Relaxed structures from a DFT study of Ga on Mo's site at the top of the slip by 1/2[1-11] on (110) in Mo (Im-3m)

They can include metastable forms and reference structures, such as a clean host or a free molecule. Learned potentials proposed many of the starting structures, and made any amorphous part.

A guest at one site (GaMo119), relaxed in r2SCAN with the slip held:
120
Lattice="7.2765 -5.1453 0 1.8191 10.2905 0 0.4548 -1.2863 22.4573" pbc="T T T"
Mo 5.456 -3.859 1.027
Mo 1.819 -1.286 1.027
Mo 4.548 -1.288 1.028
Mo 7.277 -1.287 1.026
Mo 0.91 1.286 1.029
Mo 3.638 1.286 1.027
Mo 6.366 1.286 1.03
Mo 2.729 3.859 1.026
Mo 5.458 3.859 1.024
Mo 8.187 3.859 1.027
Mo 1.819 6.432 1.023
Mo 4.548 6.431 1.032
Mo 7.278 -5.146 3.256
Mo 3.639 -2.571 3.256
Mo 6.364 -2.571 3.26
Mo 2.732 -0.002 3.259
Mo 5.457 -0.001 3.255
Mo 8.187 -0.002 3.259
Mo 1.818 2.574 3.256
Mo 4.545 2.572 3.259
Mo 7.276 2.572 3.253
Mo 3.638 5.148 3.254
Mo 6.37 5.144 3.259
Mo 2.727 7.72 3.26
Mo 5.456 -3.858 5.485
Mo 1.825 -1.29 5.486
Mo 4.548 -1.286 5.511
Mo 7.271 -1.283 5.486
Mo 0.91 1.286 5.477
Mo 3.64 1.284 5.484
Mo 6.366 1.289 5.486
Mo 2.729 3.86 5.486
Mo 5.457 3.858 5.489
Mo 8.186 3.858 5.486
Mo 1.819 6.432 5.487
Mo 4.549 6.43 5.486
Mo 7.269 -5.167 7.687
Mo 3.647 -2.58 7.711
Mo 6.393 -2.592 7.735
Mo 2.704 0.02 7.734
Mo 5.451 0.006 7.71
Mo 8.177 0.008 7.709
Mo 1.825 2.593 7.687
Mo 4.554 2.571 7.71
Mo 7.276 2.568 7.712
Mo 6.359 5.148 7.71
Mo 3.639 5.151 7.711
Mo 2.737 7.71 7.71
Mo 1.839 -1.333 9.93
Mo 4.549 -1.286 9.91
Mo 7.256 -1.241 9.93
Ga 0.912 1.288 9.879
Mo 6.393 1.3 9.934
Mo 2.697 3.832 9.925
Mo 5.457 3.861 9.93
Mo 8.215 3.886 9.925
Mo 1.819 6.431 9.947
Mo 4.52 6.42 9.935
Mo 5.454 -3.858 9.955
Mo 3.644 1.281 9.951
Mo 6.837 -3.821 12.276
Mo 3.182 -1.271 12.347
Mo 5.912 -1.299 12.348
Mo 2.255 1.253 12.276
Mo 4.999 1.3 12.361
Mo 7.716 1.27 12.365
Mo 1.383 3.903 12.381
Mo 4.093 3.853 12.351
Mo 6.825 3.859 12.353
Mo 3.199 6.447 12.365
Mo 5.918 6.416 12.36
Mo 2.254 8.961 12.38
Mo 5.014 -2.58 14.558
Mo 7.733 -2.58 14.555
Mo 1.362 0.007 14.557
Mo 4.081 0.008 14.556
Mo 6.816 0.002 14.583
Mo 3.178 2.576 14.567
Mo 5.911 2.575 14.575
Mo 8.641 2.571 14.577
Mo 2.275 5.147 14.576
Mo 5.003 5.142 14.575
Mo 7.736 5.142 14.566
Mo 4.099 7.717 14.58
Mo 6.824 -3.857 16.789
Mo 3.187 -1.285 16.789
Mo 5.907 -1.289 16.787
Mo 2.271 1.286 16.787
Mo 4.999 1.289 16.796
Mo 7.73 1.284 16.797
Mo 1.366 3.857 16.792
Mo 4.093 3.859 16.796
Mo 6.825 3.859 16.796
Mo 3.184 6.434 16.798
Mo 5.915 6.429 16.795
Mo 2.274 9.007 16.792
Mo 5.004 -2.572 19.024
Mo 7.73 -2.573 19.022
Mo 1.366 0 19.024
Mo 4.092 -0.001 19.023
Mo 6.823 -0.002 19.023
Mo 3.183 2.574 19.026
Mo 5.911 2.572 19.024
Mo 8.64 2.572 19.028
Mo 2.274 5.145 19.027
Mo 5.005 5.146 19.026
Mo 7.732 5.146 19.023
Mo 4.091 7.719 19.022
Mo 6.822 -3.858 21.254
Mo 3.184 -1.287 21.255
Mo 5.912 -1.286 21.252
Mo 2.274 1.286 21.252
Mo 5.004 1.286 21.254
Mo 7.73 1.288 21.252
Mo 1.364 3.859 21.254
Mo 4.092 3.858 21.254
Mo 6.821 3.859 21.257
Mo 3.186 6.431 21.256
Mo 5.911 6.432 21.252
Mo 2.274 9.005 21.252

A guest at one site (GaMo119), relaxed in r2SCAN with the slip held:
120
Lattice="7.2765 -5.1453 0 1.8191 10.2905 0 0.4548 -1.2863 22.4573" pbc="T T T"
Mo 5.455 -3.858 1.031
Mo 1.822 -1.288 1.029
Mo 4.547 -1.289 1.027
Mo 7.279 -1.289 1.029
Mo 0.909 1.286 1.03
Mo 3.635 1.287 1.029
Mo 6.365 1.284 1.024
Mo 2.73 3.861 1.023
Mo 5.461 3.858 1.029
Mo 8.186 3.859 1.029
Mo 1.817 6.435 1.03
Mo 4.548 6.434 1.026
Mo 7.277 -5.146 3.25
Mo 3.638 -2.572 3.277
Mo 6.364 -2.571 3.253
Mo 2.73 -0.003 3.252
Mo 5.46 0.001 3.255
Mo 8.185 0 3.258
Mo 1.819 2.572 3.26
Mo 4.547 2.573 3.258
Mo 7.277 2.575 3.259
Mo 3.638 5.144 3.255
Mo 6.365 5.147 3.253
Mo 2.732 7.716 3.252
Mo 5.479 -3.874 5.514
Mo 1.798 -1.272 5.514
Mo 4.546 -1.286 5.479
Mo 7.271 -1.278 5.482
Mo 0.92 1.3 5.457
Mo 3.648 1.283 5.482
Mo 6.363 1.281 5.485
Mo 8.177 3.845 5.459
Mo 2.733 3.865 5.485
Mo 5.447 3.863 5.483
Mo 1.825 6.422 5.481
Mo 4.548 6.432 5.48
Ga 7.278 -5.145 7.704
Mo 3.638 -2.574 7.702
Mo 6.349 -2.536 7.704
Mo 2.758 0.002 7.707
Mo 5.464 0.009 7.708
Mo 8.186 0 7.709
Mo 1.8 2.554 7.698
Mo 4.548 2.573 7.706
Mo 7.296 2.591 7.697
Mo 3.631 5.135 7.709
Mo 6.339 5.144 7.706
Mo 2.744 7.682 7.705
Mo 5.484 -3.898 9.868
Mo 1.791 -1.25 9.869
Mo 4.533 -1.295 9.944
Mo 7.268 -1.277 9.925
Mo 3.648 1.28 9.923
Mo 6.358 1.287 9.926
Mo 2.74 3.86 9.929
Mo 5.447 3.86 9.926
Mo 1.825 6.422 9.924
Mo 4.563 6.438 9.944
Mo 0.904 1.33 9.956
Mo 8.194 3.824 9.958
Mo 6.82 -3.863 12.348
Mo 3.167 -1.298 12.333
Mo 7.734 1.291 12.347
Mo 1.36 3.851 12.347
Mo 5.931 6.448 12.334
Mo 5.918 -1.273 12.36
Mo 2.274 1.291 12.358
Mo 4.998 1.279 12.353
Mo 4.099 3.867 12.358
Mo 6.823 3.853 12.358
Mo 3.178 6.421 12.358
Mo 2.272 9.005 12.353
Mo 5 -2.572 14.567
Mo 7.731 -2.574 14.574
Mo 1.367 -0.003 14.569
Mo 4.093 0.001 14.575
Mo 6.824 0.001 14.574
Mo 3.182 2.571 14.574
Mo 5.914 2.573 14.575
Mo 8.644 2.574 14.574
Mo 2.271 5.145 14.576
Mo 5.001 5.144 14.574
Mo 7.729 5.15 14.573
Mo 4.095 7.716 14.57
Mo 6.821 -3.86 16.793
Mo 3.183 -1.287 16.793
Mo 5.913 -1.286 16.796
Mo 2.274 1.287 16.798
Mo 5.002 1.286 16.796
Mo 7.731 1.286 16.799
Mo 1.365 3.857 16.796
Mo 4.095 3.859 16.797
Mo 6.821 3.858 16.794
Mo 3.183 6.431 16.795
Mo 5.912 6.434 16.796
Mo 2.275 9.005 16.796
Mo 5.002 -2.573 19.025
Mo 7.731 -2.571 19.028
Mo 1.364 -0.002 19.026
Mo 4.095 0.001 19.027
Mo 6.822 0 19.024
Mo 3.183 2.571 19.026
Mo 5.912 2.574 19.03
Mo 8.639 2.572 19.026
Mo 2.275 5.144 19.029
Mo 5.002 5.144 19.025
Mo 7.732 5.147 19.027
Mo 4.093 7.719 19.027
Mo 1.363 3.859 21.25
Mo 6.821 -3.861 21.255
Mo 3.183 -1.287 21.255
Mo 5.912 -1.286 21.259
Mo 2.275 1.287 21.254
Mo 5.003 1.285 21.251
Mo 7.732 1.287 21.255
Mo 4.093 3.86 21.26
Mo 6.821 3.859 21.255
Mo 3.183 6.431 21.254
Mo 5.913 6.433 21.256
Mo 2.274 9.006 21.256

A guest at one site (GaMo119), relaxed in r2SCAN with the slip held:
120
Lattice="7.2765 -5.1453 0 1.8191 10.2905 0 0.4548 -1.2863 22.4573" pbc="T T T"
Mo 5.454 -3.857 1.024
Mo 1.823 -1.287 1.024
Mo 7.272 -1.286 1.024
Mo 0.911 1.286 1.021
Mo 3.641 1.284 1.024
Mo 6.369 1.288 1.027
Mo 2.728 3.857 1.031
Mo 5.457 3.859 1.028
Mo 8.188 3.861 1.032
Mo 1.818 6.432 1.03
Mo 4.547 6.43 1.028
Mo 4.547 -1.286 1.051
Mo 7.264 -5.161 3.226
Mo 3.638 -2.571 3.249
Mo 5.458 -0.001 3.249
Mo 1.83 2.588 3.228
Mo 6.393 -2.59 3.282
Mo 2.704 0.016 3.283
Mo 8.182 0.008 3.256
Mo 4.557 2.57 3.254
Mo 7.27 2.567 3.256
Mo 6.358 5.148 3.255
Mo 3.644 5.152 3.256
Mo 2.734 7.711 3.255
Mo 5.423 -3.856 5.481
Mo 1.833 -1.315 5.482
Mo 4.549 -1.286 5.482
Mo 7.263 -1.257 5.484
Ga 0.91 1.286 5.479
Mo 3.672 1.283 5.481
Mo 6.375 1.296 5.481
Mo 2.712 3.835 5.482
Mo 5.456 3.859 5.486
Mo 8.203 3.882 5.482
Mo 1.819 6.432 5.481
Mo 4.54 6.422 5.481
Mo 7.267 -5.155 7.733
Mo 3.637 -2.572 7.709
Mo 6.395 -2.597 7.672
Mo 2.702 0.023 7.673
Mo 5.457 0 7.709
Mo 8.179 0.007 7.702
Mo 1.829 2.583 7.734
Mo 4.56 2.569 7.703
Mo 7.274 2.567 7.701
Mo 3.64 5.151 7.702
Mo 6.355 5.15 7.703
Mo 2.736 7.71 7.702
Mo 5.454 -3.855 9.939
Mo 1.826 -1.282 9.926
Mo 4.549 -1.288 9.882
Mo 7.269 -1.29 9.927
Mo 0.911 1.283 9.942
Mo 3.644 1.28 9.94
Mo 6.367 1.282 9.927
Mo 2.731 3.859 9.908
Mo 5.456 3.861 9.915
Mo 8.183 3.863 9.907
Mo 1.818 6.433 9.922
Mo 4.548 6.435 9.928
Mo 3.19 -1.281 12.348
Mo 5.902 -1.291 12.346
Mo 1.363 3.861 12.344
Mo 4.092 3.851 12.343
Mo 6.827 3.863 12.344
Mo 2.277 9.003 12.344
Mo 6.819 -3.857 12.365
Mo 2.275 1.289 12.36
Mo 5.005 1.294 12.365
Mo 7.731 1.281 12.354
Mo 3.184 6.434 12.355
Mo 5.909 6.423 12.364
Mo 5.001 -2.57 14.576
Mo 7.73 -2.573 14.573
Mo 1.365 0 14.575
Mo 4.093 -0.002 14.574
Mo 6.823 -0.003 14.575
Mo 3.182 2.576 14.578
Mo 5.913 2.573 14.572
Mo 8.639 2.573 14.575
Mo 2.276 5.144 14.572
Mo 5.003 5.146 14.575
Mo 7.733 5.144 14.573
Mo 4.091 7.721 14.572
Mo 6.821 -3.859 16.797
Mo 3.183 -1.286 16.798
Mo 5.912 -1.286 16.796
Mo 2.273 1.286 16.797
Mo 5.005 1.286 16.798
Mo 7.733 1.287 16.793
Mo 1.364 3.86 16.8
Mo 4.093 3.857 16.794
Mo 6.82 3.86 16.8
Mo 3.184 6.431 16.798
Mo 5.911 6.431 16.795
Mo 2.274 9.004 16.796
Mo 5.003 -2.572 19.03
Mo 7.732 -2.572 19.028
Mo 1.364 0 19.029
Mo 4.093 -0.001 19.028
Mo 6.822 0 19.032
Mo 3.185 2.572 19.027
Mo 5.912 2.573 19.022
Mo 8.641 2.573 19.028
Mo 2.274 5.146 19.021
Mo 5.002 5.146 19.032
Mo 7.731 5.145 19.027
Mo 4.092 7.718 19.028
Mo 6.821 -3.858 21.259
Mo 3.186 -1.287 21.258
Mo 5.911 -1.289 21.254
Mo 2.274 1.287 21.258
Mo 5 1.287 21.259
Mo 7.73 1.284 21.251
Mo 1.367 3.857 21.258
Mo 4.094 3.861 21.252
Mo 6.825 3.858 21.258
Mo 3.182 6.434 21.259
Mo 5.912 6.434 21.254
Mo 2.273 9.004 21.258

A guest at one site (GaMo119), relaxed in r2SCAN with the slip held:
120
Lattice="7.2765 -5.1453 0 1.8191 10.2905 0 0.4548 -1.2863 22.4573" pbc="T T T"
Mo 4.548 -1.287 1.022
Mo 7.271 -1.279 1.028
Mo 0.921 1.302 0.999
Mo 3.647 1.284 1.026
Mo 6.361 1.281 1.027
Mo 8.176 3.844 1
Mo 2.734 3.865 1.027
Mo 5.448 3.861 1.026
Mo 1.824 6.423 1.027
Mo 4.548 6.434 1.022
Mo 5.482 -3.877 1.055
Mo 1.795 -1.269 1.056
Ga 7.275 -5.145 3.257
Mo 3.638 -2.573 3.254
Mo 6.354 -2.545 3.254
Mo 2.762 -0.003 3.251
Mo 5.464 0.01 3.254
Mo 8.186 0 3.252
Mo 1.802 2.548 3.253
Mo 4.548 2.573 3.254
Mo 7.293 2.597 3.253
Mo 3.631 5.134 3.254
Mo 6.333 5.149 3.25
Mo 2.742 7.69 3.254
Mo 5.483 -3.876 5.452
Mo 1.794 -1.269 5.452
Mo 4.549 -1.288 5.486
Mo 7.27 -1.279 5.481
Mo 0.922 1.302 5.508
Mo 3.647 1.284 5.482
Mo 6.362 1.28 5.48
Mo 8.173 3.844 5.507
Mo 2.733 3.866 5.481
Mo 5.449 3.861 5.482
Mo 1.824 6.424 5.48
Mo 4.547 6.433 5.487
Mo 7.277 -5.145 7.708
Mo 3.639 -2.573 7.679
Mo 6.365 -2.572 7.707
Mo 2.733 -0.004 7.707
Mo 5.457 0 7.702
Mo 8.185 0.001 7.702
Mo 1.818 2.572 7.698
Mo 4.548 2.573 7.703
Mo 7.277 2.572 7.698
Mo 3.638 5.145 7.701
Mo 6.363 5.149 7.706
Mo 2.732 7.717 7.706
Mo 5.454 -3.857 9.918
Mo 1.821 -1.291 9.916
Mo 4.548 -1.291 9.928
Mo 7.279 -1.287 9.918
Mo 0.908 1.289 9.92
Mo 3.632 1.29 9.92
Mo 6.365 1.288 9.935
Mo 2.731 3.862 9.932
Mo 5.463 3.854 9.918
Mo 8.188 3.855 9.918
Mo 1.817 6.434 9.92
Mo 4.548 6.434 9.927
Mo 6.824 -3.86 12.35
Mo 6.817 3.861 12.35
Mo 3.18 -1.289 12.351
Mo 5.914 -1.283 12.352
Mo 2.278 1.284 12.356
Mo 5.005 1.277 12.355
Mo 7.733 1.288 12.364
Mo 1.365 3.854 12.357
Mo 4.092 3.864 12.358
Mo 3.181 6.429 12.35
Mo 5.913 6.437 12.352
Mo 2.271 9.008 12.352
Mo 5.003 -2.573 14.573
Mo 7.732 -2.572 14.578
Mo 1.364 -0.002 14.574
Mo 4.095 -0.001 14.577
Mo 6.823 0 14.573
Mo 3.184 2.571 14.574
Mo 5.91 2.575 14.58
Mo 8.639 2.573 14.573
Mo 2.275 5.145 14.58
Mo 5.003 5.145 14.573
Mo 7.731 5.147 14.575
Mo 4.092 7.718 14.575
Mo 6.821 -3.86 16.797
Mo 3.183 -1.287 16.798
Mo 5.913 -1.286 16.803
Mo 2.274 1.287 16.798
Mo 5.003 1.284 16.792
Mo 7.732 1.287 16.798
Mo 1.365 3.857 16.792
Mo 4.093 3.861 16.803
Mo 6.821 3.858 16.797
Mo 3.182 6.432 16.796
Mo 5.913 6.433 16.8
Mo 2.274 9.005 16.799
Mo 5.001 -2.576 19.026
Mo 7.733 -2.575 19.031
Mo 1.364 -0.001 19.031
Mo 4.09 0.001 19.031
Mo 6.82 -0.002 19.024
Mo 3.184 2.575 19.024
Mo 5.915 2.573 19.032
Mo 8.641 2.573 19.03
Mo 2.272 5.149 19.032
Mo 5.003 5.147 19.026
Mo 7.73 5.146 19.031
Mo 4.096 7.717 19.031
Mo 2.274 9.005 21.249
Mo 6.817 -3.858 21.253
Mo 3.186 -1.289 21.252
Mo 5.914 -1.285 21.258
Mo 2.273 1.285 21.26
Mo 5.002 1.286 21.257
Mo 7.733 1.287 21.259
Mo 1.364 3.859 21.258
Mo 4.092 3.858 21.257
Mo 6.819 3.862 21.252
Mo 3.187 6.43 21.253
Mo 5.912 6.431 21.279

A guest at one site (GaMo119), relaxed in r2SCAN with the slip held:
120
Lattice="7.2765 -5.1453 0 1.8191 10.2905 0 0.4548 -1.2863 22.4573" pbc="T T T"
Mo 5.424 -3.857 1.025
Mo 1.832 -1.315 1.025
Mo 4.548 -1.286 1.026
Mo 7.262 -1.256 1.027
Ga 0.911 1.288 1.022
Mo 3.671 1.284 1.024
Mo 6.373 1.296 1.025
Mo 2.712 3.835 1.026
Mo 5.457 3.859 1.026
Mo 8.204 3.882 1.026
Mo 1.819 6.431 1.024
Mo 4.542 6.422 1.025
Mo 6.393 -2.589 3.223
Mo 2.702 0.016 3.223
Mo 7.264 -5.16 3.278
Mo 3.638 -2.571 3.257
Mo 5.457 -0.001 3.257
Mo 8.181 0.008 3.251
Mo 1.831 2.588 3.276
Mo 4.557 2.57 3.252
Mo 7.272 2.565 3.251
Mo 6.358 5.148 3.252
Mo 3.643 5.152 3.251
Mo 2.735 7.71 3.251
Mo 5.455 -3.856 5.484
Mo 1.822 -1.287 5.484
Mo 4.547 -1.286 5.459
Mo 7.274 -1.284 5.484
Mo 0.909 1.286 5.487
Mo 3.641 1.284 5.484
Mo 6.368 1.288 5.48
Mo 2.727 3.857 5.477
Mo 5.458 3.859 5.479
Mo 8.188 3.86 5.476
Mo 1.819 6.432 5.48
Mo 4.547 6.429 5.48
Mo 7.277 -5.145 7.701
Mo 3.639 -2.569 7.704
Mo 6.365 -2.572 7.701
Mo 2.73 -0.001 7.7
Mo 5.456 -0.002 7.705
Mo 8.188 -0.004 7.699
Mo 1.819 2.573 7.703
Mo 4.543 2.575 7.699
Mo 7.275 2.571 7.708
Mo 3.64 5.148 7.71
Mo 6.372 5.143 7.699
Mo 2.727 7.719 7.699
Mo 5.458 -3.857 9.921
Mo 1.819 -1.287 9.924
Mo 4.547 -1.287 9.92
Mo 7.278 -1.281 9.924
Mo 0.907 1.284 9.923
Mo 3.639 1.287 9.924
Mo 6.365 1.289 9.914
Mo 2.728 3.855 9.927
Mo 5.459 3.861 9.934
Mo 8.185 3.857 9.927
Mo 1.819 6.434 9.934
Mo 4.55 6.427 9.917
Mo 5.91 6.429 12.349
Mo 6.822 -3.858 12.354
Mo 3.184 -1.287 12.354
Mo 5.913 -1.288 12.352
Mo 2.274 1.289 12.354
Mo 5.005 1.286 12.354
Mo 7.734 1.283 12.353
Mo 1.363 3.859 12.361
Mo 4.091 3.859 12.355
Mo 6.822 3.859 12.363
Mo 3.182 6.433 12.361
Mo 2.273 9.006 12.355
Mo 5.003 -2.573 14.578
Mo 7.731 -2.573 14.577
Mo 1.364 0 14.577
Mo 4.093 0 14.575
Mo 6.82 0.001 14.581
Mo 3.183 2.572 14.576
Mo 5.913 2.572 14.57
Mo 8.641 2.573 14.579
Mo 2.275 5.146 14.571
Mo 5.003 5.145 14.582
Mo 7.731 5.145 14.576
Mo 4.094 7.718 14.575
Mo 6.82 -3.859 16.802
Mo 3.186 -1.287 16.801
Mo 5.911 -1.288 16.797
Mo 2.274 1.286 16.8
Mo 5 1.287 16.802
Mo 7.73 1.284 16.793
Mo 1.365 3.856 16.802
Mo 4.094 3.861 16.794
Mo 6.824 3.858 16.802
Mo 3.183 6.434 16.802
Mo 5.913 6.434 16.797
Mo 2.274 9.005 16.8
Mo 7.728 -2.57 19.025
Mo 1.365 0 19.023
Mo 4.095 -0.003 19.024
Mo 6.824 0.003 19.03
Mo 3.18 2.571 19.031
Mo 5.912 2.572 19.029
Mo 8.644 2.575 19.032
Mo 2.273 5.145 19.031
Mo 5.002 5.143 19.03
Mo 7.729 5.149 19.025
Mo 4.096 7.716 19.026
Mo 5.003 -2.573 19.051
Mo 5.912 -1.287 21.25
Mo 2.285 1.303 21.228
Mo 2.261 8.987 21.228
Mo 6.848 -3.876 21.284
Mo 3.159 -1.27 21.283
Mo 5.011 1.285 21.255
Mo 7.725 1.279 21.257
Mo 1.36 3.867 21.256
Mo 4.099 3.866 21.256
Mo 6.814 3.861 21.255
Mo 3.189 6.424 21.255
Mo 5.912 6.433 21.25
